Relaxed structures: amorphous Al68Si20Y12 oxynitride with 12% N

A learned potential made each cell by melting and quenching, and DFT then relaxed it at 0 K.

A cell of the glass, with its volume free (Al26N7O52Si8Y5), relaxed in r2SCAN+rVV10:
98
Lattice="10.5886 0 0 0 10.5886 0 0 0 10.5886" pbc="T T T"
Si 6.334 3.172 0.131
O 3.549 6.794 0.458
O 3.647 9.514 0.562
O 5.229 4.32 0.761
O 10.391 0.488 0.93
O 7.272 2.274 1.034
Al 8.836 7.215 1.146
Y 1.154 2.266 1.236
N 8.816 9.027 1.368
O 9.989 5.927 1.519
O 6.017 8.592 1.539
Al 4.643 9.506 2.013
Al 3.141 6.668 2.12
Al 10.31 9.734 2.141
O 1.092 8.594 2.16
O 3.312 2.578 2.348
O 2.366 5.052 2.318
Al 4.308 4.104 2.415
O 8.002 6.953 2.721
O 2.419 0.164 2.799
Al 7.238 8.572 2.792
N 5.058 0.428 2.926
O 4.57 5.87 2.877
O 3.455 8.277 2.93
Y 6.949 1.528 2.953
O 5.737 3.421 3.192
Si 3.631 1.231 3.289
N 0.525 3.153 3.301
Si 2.067 9.208 3.3
Al 9.36 5.915 3.384
Si 1.441 4.535 3.612
N 8.591 4.287 3.686
O 10.483 10.33 3.698
Al 6.87 4.39 4.079
O 0.482 5.8 4.084
O 5.903 8.279 4.193
O 7.634 9.92 4.151
Si 9.725 3.183 4.315
Al 4.912 6.863 4.281
Al 9.192 0.031 4.726
N 8.745 1.79 4.683
O 2.546 4.435 4.839
O 3.395 1.516 4.857
O 6.229 5.802 4.946
O 1.87 8.964 4.854
O 8.959 6.695 5.167
O 3.632 6.775 5.443
Al 6.358 9.416 5.476
O 6.623 3.377 5.584
O 10.24 3.665 5.883
Al 7.428 6.653 5.949
Si 3.124 5.378 6.043
Al 7.778 2.186 6.174
Al 0.929 9.344 6.239
O 9.825 9.925 6.228
Al 3.527 0.586 6.285
O 5.073 10.312 6.326
Y 10.572 5.925 6.373
O 7.044 8.227 6.65
O 4.409 4.626 6.673
Si 5.971 4.3 6.806
O 1.926 0.049 6.941
O 7.542 0.578 6.879
O 2.033 5.497 7.236
O 0.628 7.926 7.241
N 7.183 5.413 7.389
Al 9.113 0.097 7.638
Al 10.268 3.078 7.611
O 8.383 2.922 7.651
O 5.805 3.054 7.837
O 3.67 1.497 7.851
O 10.353 1.286 8.042
O 1.46 3.066 8
Al 1.653 1.313 8.232
Y 5.844 0.502 8.389
Si 8.167 4.413 8.422
N 9.82 4.768 8.489
Al 4.264 2.918 8.682
Al 1.688 4.597 8.948
Y 7.151 7.744 8.86
Al 1.263 7.81 8.861
O 2.83 8.594 9.026
O 8.497 9.87 9.047
O 3.461 4.338 9.346
O 5.618 9.252 9.273
O 5.306 6.729 9.367
O 1.133 6.25 9.592
O 7.311 4.119 9.796
O 2.008 0.951 9.924
O 0.529 9.115 9.884
O 5.26 2.149 9.986
O 8.745 6.746 10.044
Al 4.325 8.212 9.982
Al 4.448 5.517 10.24
Al 2.187 9.837 10.23
Al 10.274 5.441 10.345
Al 9.556 9.869 10.449
O 0.791 3.94 10.494

A cell of the glass, with its volume free (Al27N7O52Si8Y4), relaxed in r2SCAN+rVV10:
98
Lattice="10.3354 0 0 0 10.3354 0 0 0 10.3354" pbc="T T T"
O 5.478 2.094 0.014
Si 3.937 2.701 0.218
Al 0.189 5.103 0.341
N 2.851 1.42 0.46
O 9.478 6.545 0.638
O 7.113 7.45 0.673
Al 1.209 2.152 0.77
O 6.84 4.518 0.802
Al 3.431 5.407 0.841
N 9.964 1.297 1.218
Al 5.922 8.626 1.202
O 1.65 5.582 1.381
O 6.475 10.3 1.381
Al 2.927 10.204 1.511
O 4.302 3.607 1.705
O 4.195 8.932 1.707
O 1.588 8.981 1.792
Al 6.119 3.438 1.942
O 9.611 4.351 2.098
Y 7.93 6.004 2.152
O 7.243 2.176 2.49
Al 9.736 2.549 2.529
O 1.251 2.862 2.478
O 4.1 6.083 2.466
Si 6.892 0.629 2.781
Al 4.307 7.74 3.017
O 2.901 0.78 3.082
Al 0.832 5.088 3.056
O 6.084 8.04 3.08
O 6.234 4.613 3.299
Al 1.266 8.248 3.405
Al 2.586 2.493 3.585
Al 4.32 4.687 3.646
N 0.245 6.781 3.609
O 7.976 10.02 3.585
O 5.553 0.462 3.675
O 2.507 4.526 3.896
O 4.36 2.777 4.099
O 3.072 8.335 4.091
O 9.393 1.867 4.17
O 7.739 6.589 4.383
Al 7.256 8.42 4.451
N 0.942 9.702 4.53
Al 2.759 10.06 4.458
Al 9.515 0.043 4.594
O 0.149 4.29 4.676
Si 5.069 1.485 4.824
Al 6.591 5.261 4.959
Al 9.473 6.884 5.07
O 2.039 2.44 5.318
Al 9.257 3.212 5.349
O 4.82 5.262 5.252
O 8.903 8.629 5.299
Al 1.71 4.188 5.499
O 3.863 0.605 5.595
O 6.351 1.834 5.702
O 7.808 4.164 5.652
O 6.309 8.609 5.965
Al 0.841 9.401 6.337
O 9.759 0.297 6.449
N 9.472 6.068 6.701
Al 2.86 1.737 6.784
O 6.525 6.049 6.775
O 9.708 2.72 6.944
O 1.101 7.836 6.949
O 2.37 4.79 6.975
O 1.691 0.402 7.106
Al 8.033 5.084 7.237
Si 6.142 7.587 7.195
O 4.3 2.618 7.275
Al 5.998 2.18 7.376
Si 0.363 1.525 7.506
Y 4.456 4.897 7.516
Si 0.172 6.779 7.799
O 4.636 7.499 7.85
Y 8.236 9.744 7.773
O 1.648 2.534 7.938
O 6.568 3.744 8.011
O 6.443 0.71 8.155
O 7.206 7.906 8.356
Al 1.774 4.183 8.708
O 9.676 7.974 8.802
O 10.065 0.823 8.852
O 8.163 5.385 9.008
N 0.926 5.857 9.024
Si 4.094 8.181 9.311
O 2.7 8.949 9.31
Al 7.352 3.918 9.608
N 3.459 4.13 9.691
Al 8.267 7.093 9.67
O 8.227 2.481 9.802
O 5.323 9.181 9.819
Al 6.258 0.479 9.92
O 8.046 10.259 9.916
O 0.707 3.516 10.101
Si 9.088 1.18 10.155
O 3.875 6.855 10.23
Y 1.166 7.807 10.33

A cell of the glass, with its volume free (Al26N7O52Si8Y5), relaxed in r2SCAN+rVV10:
98
Lattice="10.6542 0 0 0 10.6542 0 0 0 10.6542" pbc="T T T"
O 3.201 2.276 0.139
O 7.821 2.783 0.067
Al 10.31 6.173 0.103
O 9.181 7.543 0.106
O 7.431 5.41 0.164
O 5.44 3.703 0.262
N 5.586 0.973 0.388
Al 7.416 1.118 0.488
O 1.266 5.234 0.613
Al 2.255 9.431 0.749
Si 2.07 1.463 0.869
O 4.08 8.604 0.861
Al 7.015 3.971 1.289
O 6.955 8.321 1.28
Y 9.098 9.33 1.535
O 1.043 2.403 1.605
O 0.909 8.672 1.589
O 2.883 0.226 1.673
Al 4.686 0.39 1.879
Si 5.412 8.362 1.899
O 8.897 4.028 2.041
O 10.194 6.385 2.054
O 7.962 0.951 2.206
Al 1.848 4.536 2.222
O 3.351 3.781 2.356
O 5.124 7.008 2.687
O 2.224 6.326 2.805
Al 0.855 7.416 2.785
O 5.323 9.699 2.769
Si 9.83 5.015 2.891
Y 10.134 2.019 3.016
N 6.491 3.558 2.988
O 4.837 1.564 3.175
O 10.251 10.382 3.258
Al 4.689 3.523 3.378
N 0.503 4.234 3.518
Al 7.025 1.698 3.564
Al 3.772 6.533 3.637
O 8.877 5.529 4.158
Al 7.626 4.172 4.277
O 4.267 5.08 4.406
O 8.458 2.565 4.477
N 0.164 7.918 4.514
Si 10.232 9.58 4.703
Si 4.79 1.187 4.872
O 3.19 7.58 4.93
N 6.416 0.722 5.033
O 0.505 2.068 5.056
O 4.771 2.819 5.145
O 8.662 9.447 5.061
N 3.417 0.415 5.418
Al 0.805 3.906 5.427
Al 9.814 6.459 5.406
Al 1.611 7.315 5.641
O 6.918 4.631 5.744
Al 3.968 4.19 5.834
O 0.792 5.763 5.779
Al 1.769 1.05 5.897
O 0.392 10.418 5.852
Al 7.277 10.065 5.953
O 2.394 3.346 6.096
Y 3.945 9.114 6.336
Y 9.325 1.742 6.439
O 6.15 8.875 6.483
O 8.74 6.386 6.747
O 10.197 3.745 6.767
Si 7.428 5.468 6.997
O 1.841 8.191 7.113
O 8.181 0.064 7.405
O 4.037 4.6 7.46
O 6.211 6.389 7.517
O 1.913 1.318 7.721
Al 2.952 3.058 7.935
Al 6.143 8.057 8.081
O 7.484 4.343 8.219
O 4.5 8.653 8.373
Al 0.039 3.657 8.478
O 10.13 1.941 8.641
Al 1.101 8.312 8.675
O 10.544 9.666 8.708
O 4.531 2.549 8.76
Al 8.706 9.815 8.827
Al 0.691 0.681 8.875
N 1.743 4.031 8.875
O 7.633 8.421 8.957
Y 5.25 5.047 9.13
O 0.779 6.683 9.365
O 9.836 4.706 9.698
Si 1.903 5.432 9.733
Al 8.217 4.179 9.765
O 3.348 6.161 9.785
O 2.355 8.755 9.801
O 5.691 7.137 9.912
Al 3.992 7.869 9.858
Si 4.769 2.287 10.354
O 1.286 0.412 10.528
Al 7.396 7.302 10.49
O 8.526 10.561 10.451

A cell of the glass, with its volume free (Al28N7O53Si7Y5), relaxed in r2SCAN+rVV10:
100
Lattice="10.5538 0 0 0 10.5538 0 0 0 10.5538" pbc="T T T"
Si 10.188 1.765 0.345
O 4.308 3.054 0.288
O 1.502 3.234 0.276
O 9.928 6.021 0.405
N 9.039 0.494 0.51
Si 8.741 9.323 0.473
Al 2.712 2.061 0.65
N 9.138 3.093 0.821
O 7.097 9.057 0.802
Al 7.706 1.585 1.099
O 0.936 1.117 1.224
Si 2.72 6.033 1.278
O 4.016 7.004 1.35
O 5.833 4.678 1.462
N 9.822 8.578 1.496
Al 3.674 8.709 1.46
Al 0.597 9.872 1.518
O 1.488 6.797 2.035
Al 10.211 6.838 1.954
Al 4.448 3.539 2.065
O 2.202 9.369 2.052
O 4.936 9.68 2.156
O 3.193 4.788 2.307
O 3.283 1.987 2.361
Al 9.337 3.861 2.508
O 8.345 5.316 2.606
Al 6.635 5.805 2.551
Al 6.616 9.251 2.585
N 7.105 0.735 2.712
O 0.327 4.553 2.939
O 6.971 7.507 2.869
O 9.703 2.272 3.249
Y 1.263 2.05 3.439
O 0.157 10.317 3.38
Y 4.903 0.844 3.732
O 5.129 3.109 3.686
O 10.244 6.834 3.784
Al 8.234 1.574 3.877
Y 1.762 8.129 3.902
O 3.828 7.382 4.036
O 6.184 5.459 4.279
Si 0.488 5.288 4.426
O 6.097 9.372 4.445
O 7.825 3.183 4.466
Y 3.632 5.28 4.56
Y 8.198 6.695 4.685
Si 9.978 9.861 4.754
O 1.494 3.836 4.899
O 8.696 8.832 4.894
O 3.42 9.85 4.948
Al 6.183 3.834 5.045
O 1.71 6.212 5.011
Al 4.619 8.544 5.023
O 8.93 0.558 5.225
O 9.693 5.037 5.403
O 1.803 1.356 5.533
Al 7.35 10.055 5.518
O 0.737 9.317 5.562
O 6.386 1.062 5.681
Al 8.865 3.594 5.935
O 4.658 4.043 6.082
Al 2.164 10.3 6.164
Al 1.448 2.876 6.37
O 4.991 7.778 6.523
O 10.179 2.611 6.667
N 7.267 3.691 6.816
O 7.228 6.488 7.027
O 7.113 9.212 7.091
Al 6.645 1.997 7.173
Si 6.294 7.773 7.438
Al 4.153 3.612 7.727
O 2.755 9.974 7.712
O 10.453 10.277 7.714
Al 9.796 1.316 7.824
N 2.364 3.37 7.823
O 8.032 1.12 7.93
Al 6.848 5.015 8.001
O 5.141 2.108 8.102
O 0.499 7.609 8.577
Al 7.615 10.086 8.591
O 5.24 4.644 8.755
Si 10.499 9.101 8.868
O 10.457 4.703 8.978
O 6.111 7.725 9.017
Al 1.188 3.485 9.159
O 10.542 2.006 9.271
N 8.861 9.017 9.36
Al 2.729 9.943 9.4
O 6.058 10.465 9.4
O 7.527 4.784 9.642
Al 0.617 6.245 9.636
Al 5.096 1.448 9.758
O 1.048 9.677 10.035
O 3.402 0.886 10.087
Al 9.154 4.591 10.247
Al 5.683 8.918 10.182
Al 5.929 4.033 10.349
O 2.183 5.823 10.31
O 3.925 8.956 10.269
O 6.541 2.272 10.519

A cell of the glass, with its volume free (Al27N8O52Si8Y5), relaxed in r2SCAN+rVV10:
100
Lattice="10.7239 0 0 0 10.7239 0 0 0 10.7239" pbc="T T T"
O 9.124 9.021 0.211
N 9.301 2.155 0.302
Al 7.42 1.728 0.412
O 3.151 0.193 0.601
Al 3.17 1.957 0.574
Si 4.54 6.71 0.821
O 1.321 8.749 0.909
Y 5.253 9.916 0.872
O 2.168 5.087 1.001
Al 1.669 6.948 1.133
O 5.759 7.779 1.138
O 4.648 2.431 1.184
O 7.096 3.276 1.286
O 5.173 5.29 1.294
Al 0.024 1.859 1.482
O 7.106 0.408 1.613
Al 8.773 3.366 1.649
O 9.385 5.005 1.646
Al 1.903 10.242 1.62
O 0.27 0.174 1.736
O 1.722 2.44 1.672
O 3.303 7.333 1.669
Y 7.161 6.223 2.02
Al 5.415 3.644 2.185
Y 8.997 9.99 2.214
Al 2.131 3.977 2.51
O 0.811 6.757 2.657
O 9.641 2.381 2.842
O 7.764 8.219 2.841
Al 10.384 5.551 3.064
O 5.227 10.176 3.145
O 2.456 10.095 3.275
Al 6.516 0.628 3.386
O 3.586 3.953 3.416
O 6.388 4.707 3.433
O 5.897 2.224 3.496
O 0.747 4.246 3.656
O 9.946 8.779 3.905
N 8.991 6.156 4.029
Y 1.32 8.358 4.048
Si 8.651 7.792 4.14
Al 3.926 10.141 4.321
N 8.101 0.352 4.357
Al 9.148 1.872 4.495
Al 6.404 3.428 4.61
O 8.13 3.275 4.912
Al 3.656 4.449 5.124
O 4.208 6.11 5.12
O 3.441 8.66 5.153
Al 8.581 4.943 5.32
O 10.657 1.947 5.417
Al 0.665 3.587 5.425
O 7.811 8.274 5.497
O 4.388 0.476 5.614
O 1.688 6.885 5.564
O 5.129 3.66 5.779
Si 3.328 7.216 5.827
Al 8.152 10.032 5.903
O 10.131 4.549 6.179
N 2.176 4.172 6.296
O 9.821 9.625 6.488
N 7.797 5.633 6.733
Al 7.281 7.28 6.974
O 2.223 0.266 7.067
Si 3.788 0.653 7.132
Al 1.593 5.866 7.173
Y 0.218 0.61 7.391
Si 5.191 3.325 7.432
O 3.147 6.877 7.434
N 7.124 10.483 7.381
O 6.638 2.568 7.474
Al 9.368 5.426 7.58
O 10.711 6.675 7.598
N 5.709 7.852 7.611
N 3.913 2.256 7.729
Al 10.085 8.357 7.7
Al 2.343 3.207 8.011
O 4.986 4.765 8.131
Si 7.362 1.275 8.181
Si 5.926 9.457 8.163
O 4.545 10.332 8.198
O 8.965 1.677 8.253
O 8.471 7.905 8.296
O 0.68 2.537 8.364
Al 4.658 6.491 8.357
O 1.903 4.979 8.786
O 0.248 9.297 8.868
O 9.237 4.576 9.085
Al 9.904 2.887 9.346
O 6.717 1.222 9.678
O 6.459 9.217 9.767
O 2.639 3.032 10.01
O 4.138 6.748 9.993
Al 7.88 8.133 9.987
Si 1.751 4.366 10.287
Al 0.043 8.589 10.435
O 0.214 4.034 10.603
Al 9.668 5.541 10.578
O 0.262 6.782 10.613
O 8.14 6.531 10.696

A cell of the glass, with its volume free (Al27N7O52Si8Y4), relaxed in r2SCAN+rVV10:
98
Lattice="10.3671 0 0 0 10.3671 0 0 0 10.3671" pbc="T T T"
O 4.375 0.574 0.037
O 1.374 9.996 0.04
O 1.11 3.942 0.134
O 5.716 6.293 0.588
O 0.546 6.372 0.639
N 5.501 3.558 0.702
Al 7.223 2.659 0.791
Al 4.428 2.073 1.041
O 2.738 2.28 1.114
O 8.383 7.089 1.132
Y 10.334 8.346 1.074
O 3.491 8.379 1.132
Al 1.398 5.096 1.448
Al 5.778 4.975 1.917
O 3.014 5.628 1.855
O 8.868 9.87 1.98
O 8.222 2.349 2.276
Al 1.797 2.451 2.503
O 5.051 1.758 2.724
O 0.897 3.906 2.689
N 7.347 4.965 2.723
Al 8.418 6.373 2.77
Si 3.191 8.438 2.765
N 6.115 9.554 2.831
Al 9.258 1.033 2.851
O 1.523 8.354 2.864
O 0.684 1.142 3.032
Si 7.717 9.426 3.17
O 10.077 6.044 3.309
N 3.365 10.042 3.271
Si 4.987 0.222 3.404
Si 3.42 5.726 3.443
O 4.661 4.603 3.473
Al 7.786 3.528 3.677
N 4.042 7.3 3.734
N 8.295 7.931 3.828
O 2.941 2.6 3.912
Al 1.733 0.032 4.048
O 8.267 0.32 4.175
Al 4.86 2.905 4.224
Al 0.439 4.659 4.274
O 2.117 5.523 4.366
O 9.278 3.614 4.589
O 6.561 2.812 4.714
Y 0.535 7.481 4.752
O 0.491 9.599 4.994
O 5.01 0.688 5.051
Al 4.843 7.859 5.338
Si 7.754 7.772 5.427
Si 2.46 2.521 5.482
O 6.411 8.709 5.624
O 1.104 3.357 5.657
N 2.168 0.896 5.819
O 0.054 5.626 5.904
O 7.38 6.27 5.89
Y 7.174 0.775 6.098
O 3.947 3.021 6.068
Al 9.738 3.183 6.24
Al 3.796 0.135 6.318
O 3.68 8.797 6.285
Al 0.427 0.284 6.397
O 9.466 1.45 6.425
O 8.914 8.372 6.43
O 4.895 6.735 6.75
O 1.995 6.968 6.924
Si 0.853 5.908 7.289
Al 6.452 6.195 7.359
O 6.484 2.407 7.531
Al 4.735 2.546 7.628
O 8.963 3.982 7.579
Al 3.501 7.457 7.687
O 4.587 0.752 7.78
O 0.41 9.882 7.968
O 1.273 4.584 8.103
Al 8.972 7.992 8.136
O 7.198 10.222 8.16
Al 7.47 3.569 8.332
O 6.149 4.769 8.327
O 10.174 6.709 8.289
O 7.508 6.979 8.591
O 1.641 1.738 8.685
O 3.836 3.453 8.871
O 3.532 8.665 9.017
Si 0.681 0.557 9.207
Al 2.07 3.353 9.18
O 3.942 6.228 9.16
Al 5.701 0.032 9.253
Al 8.246 0.169 9.564
Al 4.919 4.766 9.642
Y 9.777 4.976 9.665
O 8.824 8.841 9.706
O 9.662 1.125 9.788
O 8.074 3.624 9.982
O 5.892 8.688 10
Al 4.492 7.524 10.262
Al 7.198 7.528 10.298
Al 3.101 9.742 10.333
O 6.923 1.063 10.354
